Relaxed structures from a DFT study of Al on Ga's site next to N on O's site in InGaZnO4 (P2/m)

They can include metastable forms and reference structures, such as a clean host or a free molecule. Learned potentials proposed many of the starting structures, and made any amorphous part.

A periodic cell (AlGa23In24NO95Zn24, charge +2, net moment 1 μB), relaxed in HSE06:
168
Lattice="-9.4983 3.2922 -8.6329 -2.0037 -9.8765 8.6329 -7.7547 6.5843 8.6329" pbc="T T T"
O -11.422 4.894 -5.419
O -8.652 3.292 -5.28
In -7.625 1.643 -4.311
In -10.437 -0.131 -4.123
In -10.447 3.413 -4.145
O -12.381 3.239 -3.354
O -6.619 -0.01 -3.314
O -9.623 1.647 -3.235
O -9.496 -1.74 -3.141
Zn -12.449 -0.012 -1.303
Zn -6.679 -0.02 -1.32
Zn -12.45 3.285 -1.317
Zn -6.687 3.277 -1.316
Zn -12.444 6.596 -1.338
Ga -15.298 8.235 -1.276
Ga -9.54 -1.68 -1.183
Ga -9.562 1.632 -1.221
Ga -3.789 1.603 -1.233
Ga -9.543 4.97 -1.193
O -10.46 -0.024 -1.134
O -10.458 3.3 -1.099
O -10.471 -3.318 -1.014
O -13.476 1.64 -0.989
O -7.717 1.623 -0.978
O -7.693 -1.655 -0.9
O -4.659 -0.095 -0.947
O -13.459 4.938 -0.948
Al -1.777 -1.641 0.83
O -9.539 -4.951 0.947
O -9.557 -1.638 0.918
O -9.555 1.624 0.879
O -9.544 4.934 0.912
O -15.299 4.957 0.916
O -15.296 8.234 0.947
O -12.541 -0.007 1.005
O -6.791 0.001 1.04
O -3.775 1.587 0.956
O -12.55 3.279 1.013
O -6.788 3.268 1.019
O -12.554 6.591 1.042
O -12.556 -3.327 1.059
O -6.788 -3.29 1.067
O -1.009 -0.071 1.052
Ga -13.448 -1.666 1.242
Ga -13.454 1.633 1.239
Ga -7.711 1.642 1.244
Ga -13.455 4.941 1.204
Ga -7.701 -4.941 1.258
Zn -10.57 -3.307 1.324
Ga -7.71 -1.645 1.265
Zn -10.568 3.283 1.277
Zn -10.539 -6.586 1.355
Zn -4.846 -3.285 1.408
Zn -10.578 -0.006 1.356
Zn -4.848 -0.001 1.397
Zn -16.289 6.593 1.362
N -3.511 -1.644 1.486
O -2.768 -1.64 2.624
O -7.675 4.935 3.14
O -7.717 -4.95 3.206
O -13.447 -1.632 3.186
O -7.736 -1.637 3.204
O -13.457 1.627 3.175
O -7.735 1.654 3.179
O -13.464 4.933 3.153
O -13.47 8.253 3.181
O -10.609 -3.282 3.314
O -10.628 0.013 3.326
O -16.334 3.287 3.314
O -10.606 3.278 3.253
O -4.843 3.283 3.291
O -10.599 6.611 3.252
O -4.925 -3.314 3.386
O -4.931 0.016 3.374
O -16.391 6.575 3.362
In -12.512 3.276 4.223
In -9.604 4.947 4.17
In -12.512 6.606 4.211
In -6.756 -6.591 4.346
In -9.622 -4.925 4.317
In -3.888 -4.94 4.331
In -12.505 -3.256 4.303
In -15.377 -1.648 4.301
In -9.65 -1.634 4.34
In -6.818 0.023 4.347
In -15.376 1.64 4.332
In -3.889 1.643 4.307
In -9.651 1.662 4.31
In -6.744 3.293 4.283
In -15.346 4.915 4.327
In -6.81 -3.309 4.353
In -12.511 0.014 4.353
In -4.043 -1.648 4.464
O -8.67 -6.589 5.327
O -2.895 -6.584 5.315
O -14.401 -3.308 5.306
O -8.686 -3.284 5.345
O -2.882 -3.241 5.285
O -14.408 -0.006 5.332
O -8.698 0.033 5.345
O -14.355 3.283 5.333
O -8.666 3.33 5.263
O -11.543 4.944 5.297
O -17.305 1.63 5.437
O -5.82 1.662 5.447
O -5.809 -8.28 5.453
O -5.818 -4.958 5.472
O -11.525 -4.858 5.492
O -11.57 -1.624 5.462
O -5.911 -1.642 5.492
O -11.566 1.707 5.463
Ga -11.559 4.942 7.121
Zn -8.65 3.256 7.203
Zn -8.646 6.633 7.197
Zn -2.945 -6.603 7.31
Zn -8.696 -3.277 7.333
Zn -14.441 0.016 7.323
Zn -8.705 0.031 7.337
Zn -14.426 3.301 7.323
Ga -5.807 -4.963 7.412
Ga -11.557 -1.606 7.41
Ga -5.841 -1.647 7.443
Ga -17.297 1.641 7.384
Ga -11.546 1.698 7.413
Ga -5.812 1.656 7.389
O -6.704 -6.635 7.611
O -12.472 -3.26 7.621
O -6.722 -3.313 7.615
O -18.215 -0.004 7.575
O -6.731 0.019 7.609
O -12.455 0.058 7.603
O -6.72 3.311 7.575
O -3.949 -8.271 7.716
O -3.954 -4.957 7.691
O -9.697 -4.94 7.725
O -15.47 -1.637 7.7
O -9.71 -1.619 7.716
O -15.459 1.666 7.709
O -9.706 1.705 7.733
O -12.409 3.396 7.697
O -9.751 4.945 7.662
O -5.793 -1.641 9.543
O -5.789 -4.959 9.552
O -11.544 -1.604 9.555
O -11.534 1.704 9.606
O -8.794 -3.271 9.669
O -14.537 0.009 9.669
O -8.801 0.049 9.696
O -8.763 3.376 9.698
Ga -9.684 -4.938 9.83
Ga -3.934 -8.283 9.896
Zn -6.803 -6.615 9.935
Zn -12.567 -3.263 9.896
Zn -6.812 -3.303 9.942
Ga -15.456 -1.633 9.855
Ga -9.699 -1.617 9.863
Ga -9.685 1.709 9.907
Zn -12.559 0.034 9.964
Zn -6.815 0.015 9.957
O -9.701 -1.64 11.81
O -6.838 -3.29 11.928
O -9.674 1.691 11.859
O -12.62 0.008 11.956
In -8.741 -3.296 12.906
In -11.635 -1.64 12.923
In -8.747 -0.033 12.933
O -10.66 -3.31 13.889
O -7.808 -4.939 14.047

A periodic cell (AlGa23In24NO95Zn24, net moment 1 μB), relaxed in HSE06:
168
Lattice="-9.4983 3.2922 -8.6329 -2.0037 -9.8765 8.6329 -7.7547 6.5843 8.6329" pbc="T T T"
O -11.444 4.935 -5.452
O -8.6 3.293 -5.318
In -10.499 0 -4.32
In -7.627 1.647 -4.306
In -10.501 3.293 -4.316
O -6.649 -0.012 -3.317
O -12.406 3.303 -3.311
O -9.55 -1.644 -3.198
O -9.557 1.648 -3.188
Zn -12.43 6.576 -1.385
Ga -9.551 -1.644 -1.252
Zn -12.442 0.005 -1.323
Zn -6.695 -0.003 -1.326
Zn -12.447 3.305 -1.325
Zn -6.694 3.292 -1.316
Ga -9.557 1.648 -1.24
Ga -3.802 1.644 -1.244
Ga -9.552 4.94 -1.242
Ga -15.296 8.227 -1.232
O -10.462 -3.289 -1.047
O -10.462 0.001 -1.043
O -4.713 -0.004 -1.042
O -10.472 3.295 -1.035
O -7.711 -1.648 -0.93
O -7.715 1.644 -0.932
O -13.457 1.658 -0.931
O -13.442 4.963 -0.855
O -9.543 -4.935 0.925
O -3.789 -1.65 0.929
O -9.543 -1.641 0.931
O -3.793 1.643 0.931
O -9.55 1.658 0.932
O -9.54 4.945 0.922
O -15.297 8.247 0.918
O -12.541 -3.29 1.042
O -6.793 -3.29 1.046
O -12.542 0.005 1.04
O -6.796 0.003 1.042
O -1.039 -0.003 1.036
O -6.796 3.293 1.039
O -15.253 4.913 0.962
O -12.589 3.316 1.07
N -12.561 6.542 1.127
Ga -7.703 -4.934 1.248
Ga -1.946 -1.651 1.244
Ga -13.451 -1.643 1.242
Ga -7.702 -1.644 1.246
Ga -13.455 1.649 1.247
Ga -7.707 1.649 1.248
Al -13.479 4.892 1.246
Zn -10.564 -6.579 1.327
Zn -10.56 -3.288 1.32
Zn -4.812 -3.296 1.321
Zn -10.562 0.005 1.324
Zn -4.814 -0.006 1.315
Zn -10.586 3.31 1.314
Zn -16.287 6.573 1.314
O -13.457 4.934 3.137
O -7.702 -4.938 3.195
O -13.451 -1.644 3.188
O -7.7 -1.642 3.193
O -1.951 -1.644 3.192
O -13.457 1.638 3.193
O -7.697 1.648 3.196
O -7.701 4.937 3.195
O -13.458 8.241 3.216
O -10.599 -3.292 3.309
O -4.854 -3.291 3.312
O -10.604 0.002 3.313
O -4.857 -0.006 3.307
O -16.359 3.286 3.311
O -10.603 3.294 3.306
O -4.859 3.294 3.304
O -16.355 6.591 3.305
O -10.602 6.584 3.324
In -6.753 -6.583 4.327
In -9.628 -4.938 4.321
In -3.878 -4.939 4.311
In -12.497 -3.292 4.305
In -6.753 -3.291 4.316
In -15.382 -1.644 4.308
In -9.626 -1.643 4.317
In -3.877 -1.646 4.319
In -12.504 0 4.321
In -6.751 0.002 4.324
In -15.381 1.645 4.323
In -9.63 1.648 4.317
In -3.877 1.642 4.284
In -12.508 3.295 4.294
In -6.75 3.292 4.323
In -15.377 4.938 4.291
In -9.628 4.937 4.319
In -12.507 6.579 4.318
O -8.655 -6.582 5.329
O -2.904 -6.583 5.32
O -14.405 -3.302 5.292
O -8.652 -3.29 5.32
O -2.901 -3.292 5.32
O -14.407 -0.006 5.324
O -8.65 0.004 5.324
O -14.4 3.3 5.308
O -8.65 3.291 5.325
O -5.805 -8.232 5.448
O -11.559 -4.941 5.44
O -5.803 -4.938 5.443
O -11.555 -1.646 5.438
O -5.803 -1.645 5.445
O -17.308 1.648 5.44
O -11.558 1.651 5.439
O -11.565 4.933 5.437
O -5.782 1.647 5.454
Zn -2.944 -6.582 7.309
Zn -8.694 -3.292 7.309
Zn -14.449 -0.007 7.318
Zn -8.692 0.002 7.314
Zn -14.447 3.293 7.299
Zn -8.691 3.289 7.316
Zn -8.692 6.582 7.313
Ga -5.804 -4.937 7.389
Ga -11.554 -1.646 7.389
Ga -5.803 -1.646 7.393
Ga -17.306 1.648 7.387
Ga -11.558 1.646 7.385
Ga -5.788 1.647 7.4
Ga -11.557 4.934 7.386
O -6.714 -6.584 7.593
O -12.473 -3.291 7.558
O -6.714 -3.292 7.586
O -18.211 0 7.579
O -12.466 -0.001 7.587
O -6.706 0.007 7.593
O -12.469 3.29 7.592
O -6.706 3.282 7.609
O -3.962 -8.23 7.706
O -9.715 -4.936 7.697
O -3.962 -4.935 7.703
O -15.448 -1.678 7.689
O -9.711 -1.645 7.697
O -15.464 1.647 7.692
O -9.717 1.646 7.703
O -9.715 4.935 7.698
O -5.795 -4.937 9.563
O -11.544 -1.655 9.555
O -5.798 -1.652 9.557
O -11.549 1.64 9.564
O -8.795 -3.293 9.675
O -14.557 0.006 9.669
O -8.794 -0.002 9.673
O -8.786 3.289 9.675
Ga -3.952 -8.231 9.867
Zn -6.817 -6.584 9.947
Ga -9.708 -4.936 9.881
Zn -12.595 -3.295 9.949
Ga -15.46 -1.645 9.896
Ga -9.706 -1.648 9.879
Ga -9.705 1.645 9.875
Zn -6.817 -3.294 9.958
Zn -12.572 -0.011 9.953
Zn -6.814 -0.002 9.955
O -9.707 -1.647 11.825
O -9.705 1.647 11.822
O -6.861 -3.292 11.947
O -12.612 -0.002 11.944
In -8.758 0 12.949
In -8.758 -3.293 12.956
In -11.634 -1.646 12.951
O -10.656 -3.293 13.957
O -7.806 -4.944 14.081

A periodic cell (AlGa23In24NO95Zn24, charge -1), relaxed in HSE06:
168
Lattice="-9.4983 3.2922 -8.6329 -2.0037 -9.8765 8.6329 -7.7547 6.5843 8.6329" pbc="T T T"
O -11.463 4.974 -5.422
O -8.571 3.297 -5.31
In -10.503 0.006 -4.378
In -10.503 3.284 -4.373
In -7.623 1.644 -4.302
O -6.634 -0.002 -3.306
O -12.399 3.277 -3.338
O -9.557 -1.64 -3.2
O -9.548 1.644 -3.196
Zn -12.443 0.001 -1.363
Zn -12.447 3.282 -1.362
Ga -9.555 -1.645 -1.258
Zn -6.673 -0.014 -1.313
Ga -9.551 1.64 -1.263
Zn -6.68 3.28 -1.31
Ga -9.555 4.935 -1.253
Zn -12.454 6.59 -1.31
Ga -3.784 1.613 -1.221
Ga -15.329 8.236 -1.236
O -10.46 -3.29 -1.045
O -10.468 -0.002 -1.04
O -4.703 -0.037 -1.016
O -10.467 3.287 -1.037
O -7.718 -1.65 -0.937
O -13.458 1.64 -0.922
O -7.709 1.635 -0.934
O -13.464 4.929 -0.935
O -9.545 -4.941 0.937
O -9.543 -1.648 0.938
O -9.539 1.639 0.927
O -3.788 1.642 0.931
O -15.304 4.942 0.917
O -9.542 4.939 0.922
O -15.306 8.234 0.931
O -6.794 -3.294 1.047
O -6.789 -0.01 1.038
O -12.548 3.291 1.046
O -6.787 3.285 1.033
O -12.551 6.588 1.031
O -12.54 -3.294 1.053
O -12.542 -0.003 1.053
O -3.757 -1.651 1.227
Al -1.958 -1.647 1.169
O -1.061 -0.017 1.2
Ga -13.453 1.642 1.233
Ga -7.697 1.635 1.241
Ga -13.462 4.936 1.23
Zn -10.594 -6.585 1.32
Ga -7.705 -4.936 1.255
Zn -10.561 -3.294 1.33
Zn -4.796 -3.275 1.314
Ga -7.701 -1.65 1.25
Ga -13.446 -1.649 1.252
Zn -10.563 -0.002 1.318
Zn -4.793 -0.025 1.316
Zn -10.564 3.286 1.297
Zn -16.346 6.59 1.314
O -7.702 -4.944 3.201
O -13.454 -1.64 3.2
O -7.705 -1.649 3.197
O -1.907 -1.646 3.165
O -13.455 1.641 3.188
O -7.698 1.638 3.183
O -13.464 4.939 3.173
O -7.691 4.938 3.17
O -13.451 8.235 3.188
O -10.604 -3.291 3.321
O -4.878 -3.337 3.322
O -10.608 -0.001 3.314
O -4.877 0.038 3.323
O -16.354 3.292 3.313
O -10.604 3.284 3.286
O -4.852 3.3 3.315
O -16.325 6.58 3.317
O -10.606 6.59 3.287
In -3.853 -1.649 4.188
In -6.75 -6.592 4.333
In -9.626 -4.941 4.328
In -3.878 -4.946 4.332
In -12.507 -3.29 4.327
In -6.751 -3.297 4.329
In -15.382 -1.643 4.326
In -9.627 -1.646 4.318
In -12.503 0.005 4.328
In -6.751 -0.001 4.33
In -15.381 1.649 4.318
In -9.628 1.646 4.308
In -3.879 1.649 4.332
In -12.507 3.289 4.285
In -6.751 3.29 4.311
In -15.378 4.939 4.325
In -9.623 4.936 4.283
In -12.506 6.586 4.292
O -8.644 -6.588 5.336
O -2.906 -6.598 5.331
O -14.41 -3.281 5.338
O -8.653 -3.293 5.33
O -2.9 -3.28 5.292
O -14.406 0.005 5.325
O -8.656 0 5.322
O -14.396 3.292 5.319
O -8.65 3.287 5.283
O -11.56 -4.944 5.442
O -5.792 -1.651 5.428
O -11.556 -1.644 5.446
O -17.306 1.647 5.439
O -11.554 1.66 5.446
O -11.565 4.935 5.375
O -5.801 -8.251 5.453
O -5.808 -4.954 5.458
O -5.81 1.657 5.451
Zn -2.945 -6.601 7.322
Zn -8.692 -3.29 7.318
Zn -14.449 0.007 7.317
Zn -8.695 0.017 7.316
Zn -14.434 3.297 7.315
Zn -8.742 3.379 7.286
Ga -11.477 4.936 7.302
Zn -8.741 6.499 7.288
Ga -5.799 -4.952 7.399
Ga -11.557 -1.634 7.393
Ga -5.797 -1.649 7.363
Ga -17.313 1.643 7.391
Ga -11.543 1.674 7.406
Ga -5.818 1.654 7.395
O -6.702 -6.603 7.597
O -12.466 -3.288 7.591
O -6.706 -3.296 7.588
O -18.232 0.012 7.591
O -12.464 0.015 7.58
O -6.71 -0.008 7.578
O -12.462 3.325 7.612
O -6.732 3.292 7.593
O -3.942 -8.245 7.723
O -9.714 -4.943 7.7
O -3.954 -4.937 7.7
O -15.481 -1.637 7.704
O -9.712 -1.64 7.7
O -15.469 1.653 7.7
O -9.697 1.66 7.713
N -9.716 4.939 7.846
O -5.791 -4.942 9.562
O -11.546 -1.637 9.554
O -5.797 -1.645 9.566
O -11.546 1.642 9.556
O -8.792 -3.289 9.662
O -14.548 0.003 9.674
O -8.791 0.006 9.672
O -8.818 3.308 9.83
Ga -3.945 -8.25 9.884
Ga -9.701 -4.941 9.862
Zn -12.568 -3.288 9.936
Ga -15.469 -1.64 9.873
Ga -9.701 -1.637 9.872
Ga -9.699 1.666 9.878
Zn -6.807 -6.596 9.959
Zn -6.81 -3.292 9.952
Zn -12.566 0.009 9.963
Zn -6.815 0 9.957
O -9.7 -1.644 11.813
O -9.722 1.61 11.836
O -6.855 -3.291 11.942
O -12.613 -0.01 11.951
In -8.755 -3.291 12.942
In -11.633 -1.65 12.947
In -8.76 -0.001 12.953
O -10.653 -3.292 13.917
O -7.815 -4.934 14.075

A periodic cell (AlGa23In24NO95Zn24, charge +2, net moment 1 μB), relaxed in DD-r2SCAN (24.7% exact exchange):
168
Lattice="-9.4467 3.2725 -8.5453 -1.9887 -9.8174 8.5453 -7.7065 6.545 8.5453" pbc="T T T"
O -11.357 4.865 -5.364
O -8.601 3.268 -5.228
In -7.581 1.631 -4.26
In -10.38 -0.128 -4.085
In -10.391 3.387 -4.11
O -6.579 -0.011 -3.269
O -12.31 3.218 -3.313
O -9.57 1.636 -3.197
O -9.443 -1.73 -3.103
Zn -12.376 -0.013 -1.281
Zn -6.636 -0.021 -1.29
Zn -12.376 3.262 -1.295
Zn -6.647 3.257 -1.289
Zn -12.369 6.553 -1.312
Ga -9.487 -1.671 -1.164
Ga -9.509 1.621 -1.205
Ga -3.769 1.591 -1.205
Ga -9.489 4.938 -1.176
Ga -15.209 8.182 -1.247
O -10.399 -0.025 -1.115
O -10.397 3.279 -1.08
O -10.409 -3.299 -0.995
O -13.402 1.628 -0.978
O -7.675 1.612 -0.966
O -7.651 -1.647 -0.887
O -4.629 -0.1 -0.918
O -13.381 4.905 -0.935
Al -1.757 -1.633 0.845
O -9.48 -4.92 0.943
O -9.5 -1.628 0.916
O -9.498 1.613 0.876
O -15.206 4.921 0.914
O -9.485 4.902 0.913
O -15.203 8.182 0.943
O -12.482 -3.305 1.049
O -0.998 -0.067 1.044
O -12.468 -0.008 0.996
O -6.754 0.001 1.03
O -3.751 1.579 0.954
O -6.749 3.247 1.011
O -12.477 3.256 1.006
O -12.479 6.548 1.036
O -6.749 -3.271 1.058
Ga -7.652 -4.913 1.245
Ga -13.368 -1.655 1.23
Ga -13.374 1.621 1.227
Ga -7.666 1.632 1.23
Ga -13.372 4.907 1.193
Zn -10.474 -6.546 1.337
Zn -10.509 -3.286 1.307
Ga -7.665 -1.636 1.251
Zn -10.518 -0.006 1.339
Zn -10.507 3.261 1.26
Zn -16.189 6.547 1.346
Zn -4.819 -3.272 1.389
Zn -4.823 0.002 1.378
N -3.492 -1.636 1.476
O -2.733 -1.631 2.607
O -13.378 1.615 3.148
O -13.384 4.901 3.125
O -7.626 4.903 3.113
O -7.669 -4.923 3.175
O -13.367 -1.623 3.157
O -7.689 -1.629 3.173
O -7.688 1.643 3.15
O -10.542 3.256 3.223
O -10.535 6.57 3.223
O -13.389 8.202 3.152
O -10.546 -3.264 3.281
O -10.566 0.012 3.295
O -4.9 0.012 3.339
O -16.236 3.265 3.286
O -4.814 3.262 3.261
O -16.291 6.533 3.33
O -4.893 -3.295 3.351
In -9.546 4.915 4.134
In -12.436 3.255 4.186
In -6.703 3.271 4.248
In -12.437 6.563 4.174
In -6.715 -6.554 4.309
In -9.565 -4.898 4.277
In -3.864 -4.913 4.292
In -6.768 -3.291 4.312
In -12.431 -3.239 4.264
In -15.286 -1.64 4.265
In -9.592 -1.625 4.301
In -12.437 0.013 4.316
In -6.776 0.021 4.308
In -15.284 1.628 4.297
In -3.865 1.631 4.268
In -9.593 1.65 4.274
In -15.255 4.883 4.292
In -4.016 -1.64 4.424
O -2.863 -3.224 5.239
O -8.614 3.308 5.222
O -8.618 -6.55 5.281
O -2.875 -6.547 5.272
O -14.315 -3.291 5.261
O -8.634 -3.266 5.298
O -14.322 -0.009 5.289
O -8.646 0.031 5.301
O -14.267 3.261 5.292
O -11.473 4.912 5.254
O -5.775 -8.235 5.41
O -5.783 -4.929 5.423
O -11.458 -4.833 5.439
O -11.501 -1.617 5.415
O -5.878 -1.634 5.443
O -17.202 1.618 5.394
O -5.784 1.649 5.401
O -11.497 1.697 5.421
Zn -8.595 3.237 7.148
Ga -11.483 4.911 7.066
Zn -8.59 6.588 7.145
Zn -2.923 -6.565 7.251
Ga -5.773 -4.935 7.347
Zn -8.642 -3.259 7.27
Ga -11.487 -1.6 7.345
Zn -14.351 0.012 7.264
Zn -8.65 0.028 7.277
Ga -17.194 1.63 7.324
Ga -5.776 1.642 7.326
Zn -14.334 3.279 7.266
Ga -5.807 -1.64 7.376
Ga -11.477 1.685 7.353
O -6.662 -6.596 7.541
O -6.68 -3.296 7.545
O -18.104 -0.007 7.512
O -6.689 0.016 7.54
O -12.378 0.055 7.537
O -6.676 3.287 7.511
O -3.924 -8.224 7.645
O -9.64 -4.912 7.649
O -3.93 -4.928 7.617
O -12.395 -3.244 7.551
O -15.375 -1.631 7.629
O -9.652 -1.612 7.642
O -15.365 1.653 7.637
O -12.33 3.377 7.64
O -9.688 4.913 7.597
O -9.647 1.693 7.664
O -5.75 -4.93 9.462
O -11.47 -1.599 9.466
O -5.754 -1.635 9.454
O -11.461 1.688 9.517
O -8.739 -3.255 9.575
O -14.448 0.006 9.573
O -8.744 0.043 9.602
O -8.704 3.349 9.605
Ga -9.621 -4.91 9.733
Ga -3.904 -8.232 9.794
Zn -6.762 -6.575 9.834
Zn -6.77 -3.286 9.843
Zn -12.49 -3.247 9.796
Ga -15.358 -1.627 9.757
Ga -9.637 -1.612 9.766
Ga -9.621 1.693 9.807
Zn -12.483 0.029 9.863
Zn -6.771 0.009 9.856
O -9.64 -1.634 11.696
O -9.613 1.676 11.741
O -6.793 -3.272 11.812
O -12.542 0.004 11.839
In -8.684 -3.279 12.785
In -11.561 -1.633 12.802
In -8.691 -0.035 12.81
O -10.593 -3.294 13.762
O -7.757 -4.913 13.918

A periodic cell (AlGa23In24NO95Zn24, net moment 1 μB), relaxed in DD-r2SCAN (24.7% exact exchange):
168
Lattice="-9.4467 3.2725 -8.5453 -1.9887 -9.8174 8.5453 -7.7065 6.545 8.5453" pbc="T T T"
O -11.378 4.904 -5.4
O -8.553 3.273 -5.266
In -10.441 0 -4.275
In -7.586 1.637 -4.26
In -10.442 3.273 -4.271
O -6.613 -0.011 -3.276
O -12.336 3.283 -3.273
O -9.497 -1.634 -3.16
O -9.504 1.638 -3.151
Zn -12.357 6.536 -1.367
Zn -12.37 0.005 -1.301
Zn -6.656 -0.002 -1.302
Zn -12.375 3.286 -1.302
Zn -6.655 3.273 -1.293
Ga -9.499 -1.634 -1.231
Ga -9.505 1.639 -1.22
Ga -3.782 1.633 -1.223
Ga -9.5 4.91 -1.223
Ga -15.209 8.177 -1.214
O -10.402 -3.269 -1.031
O -10.403 0.001 -1.027
O -4.686 -0.004 -1.026
O -10.413 3.276 -1.02
O -7.669 -1.639 -0.92
O -13.382 1.647 -0.922
O -7.673 1.634 -0.922
O -13.366 4.934 -0.848
O -9.487 -4.905 0.918
O -9.487 -1.632 0.923
O -3.765 -1.641 0.922
O -9.494 1.648 0.925
O -3.77 1.633 0.924
O -9.483 4.915 0.915
O -15.208 8.198 0.911
O -12.469 -3.271 1.029
O -6.754 -3.271 1.033
O -12.47 0.005 1.026
O -6.757 0.003 1.029
O -1.033 -0.004 1.023
O -6.756 3.273 1.026
O -15.166 4.883 0.952
O -12.515 3.294 1.056
N -12.486 6.504 1.118
Ga -7.657 -4.905 1.231
Ga -13.371 -1.633 1.223
Ga -7.656 -1.635 1.228
Ga -1.932 -1.642 1.226
Ga -13.376 1.638 1.23
Ga -7.661 1.639 1.23
Al -13.4 4.862 1.232
Zn -10.504 -6.54 1.308
Zn -10.501 -3.268 1.299
Zn -4.785 -3.277 1.3
Zn -10.502 0.005 1.303
Zn -4.788 -0.007 1.294
Zn -10.527 3.29 1.294
Zn -16.194 6.533 1.296
O -13.379 4.902 3.109
O -7.656 -4.908 3.16
O -13.371 -1.634 3.153
O -7.654 -1.632 3.159
O -1.938 -1.634 3.157
O -13.378 1.628 3.159
O -7.651 1.637 3.161
O -7.655 4.908 3.161
O -13.379 8.192 3.184
O -10.536 -3.272 3.273
O -4.825 -3.272 3.276
O -10.542 0.002 3.277
O -4.829 -0.007 3.27
O -16.264 3.266 3.276
O -10.541 3.274 3.27
O -4.831 3.274 3.266
O -10.54 6.544 3.29
O -16.259 6.551 3.271
In -3.854 1.632 4.238
In -6.713 -6.543 4.285
In -9.571 -4.909 4.279
In -3.854 -4.91 4.269
In -12.423 -3.273 4.26
In -6.713 -3.271 4.273
In -15.292 -1.635 4.263
In -9.569 -1.633 4.274
In -3.854 -1.637 4.276
In -12.431 0 4.279
In -6.71 0.002 4.281
In -15.291 1.634 4.281
In -9.573 1.638 4.274
In -12.434 3.275 4.254
In -6.71 3.272 4.28
In -15.287 4.908 4.252
In -9.571 4.907 4.278
In -12.434 6.539 4.277
O -14.32 -3.283 5.238
O -8.604 -6.542 5.281
O -2.885 -6.544 5.271
O -8.6 -3.27 5.27
O -2.883 -3.272 5.271
O -14.322 -0.007 5.275
O -8.598 0.004 5.274
O -14.316 3.278 5.261
O -8.598 3.271 5.276
O -5.771 -8.184 5.397
O -11.491 -4.911 5.389
O -5.768 -4.908 5.392
O -11.487 -1.636 5.387
O -5.769 -1.635 5.393
O -17.207 1.637 5.39
O -11.49 1.64 5.388
O -5.747 1.637 5.401
O -11.496 4.903 5.387
Zn -2.923 -6.543 7.244
Zn -8.64 -3.272 7.244
Zn -8.637 0.002 7.248
Zn -14.359 3.273 7.236
Zn -8.637 6.541 7.249
Ga -5.77 -4.908 7.321
Ga -11.486 -1.637 7.321
Ga -5.769 -1.637 7.324
Zn -14.362 -0.008 7.254
Ga -17.205 1.638 7.32
Ga -11.491 1.635 7.318
Ga -5.753 1.637 7.332
Zn -8.636 3.268 7.251
Ga -11.489 4.903 7.319
O -6.672 -6.546 7.521
O -12.399 -3.272 7.487
O -6.672 -3.273 7.514
O -18.103 -0.001 7.507
O -12.392 -0.002 7.515
O -6.664 0.007 7.519
O -12.394 3.27 7.521
O -6.664 3.262 7.536
O -3.938 -8.181 7.628
O -9.658 -4.906 7.619
O -3.938 -4.906 7.626
O -15.357 -1.67 7.613
O -9.654 -1.635 7.619
O -15.373 1.636 7.616
O -9.659 1.636 7.626
O -9.657 4.904 7.621
O -5.757 -4.908 9.468
O -11.471 -1.645 9.46
O -5.76 -1.643 9.462
O -11.477 1.629 9.47
O -8.74 -3.274 9.574
O -14.469 0.006 9.569
O -8.74 -0.002 9.573
O -8.731 3.269 9.575
Ga -3.923 -8.183 9.761
Zn -6.776 -6.545 9.838
Ga -9.646 -4.907 9.776
Zn -12.513 -3.275 9.845
Zn -6.776 -3.274 9.849
Ga -15.366 -1.634 9.792
Ga -9.644 -1.638 9.774
Zn -12.497 -0.011 9.846
Zn -6.774 -0.003 9.848
Ga -9.644 1.635 9.77
O -9.645 -1.637 11.703
O -9.644 1.636 11.7
O -6.817 -3.272 11.823
O -12.535 -0.003 11.82
In -8.703 -3.274 12.826
In -11.562 -1.637 12.822
In -8.703 0 12.819
O -10.589 -3.274 13.821
O -7.756 -4.915 13.942
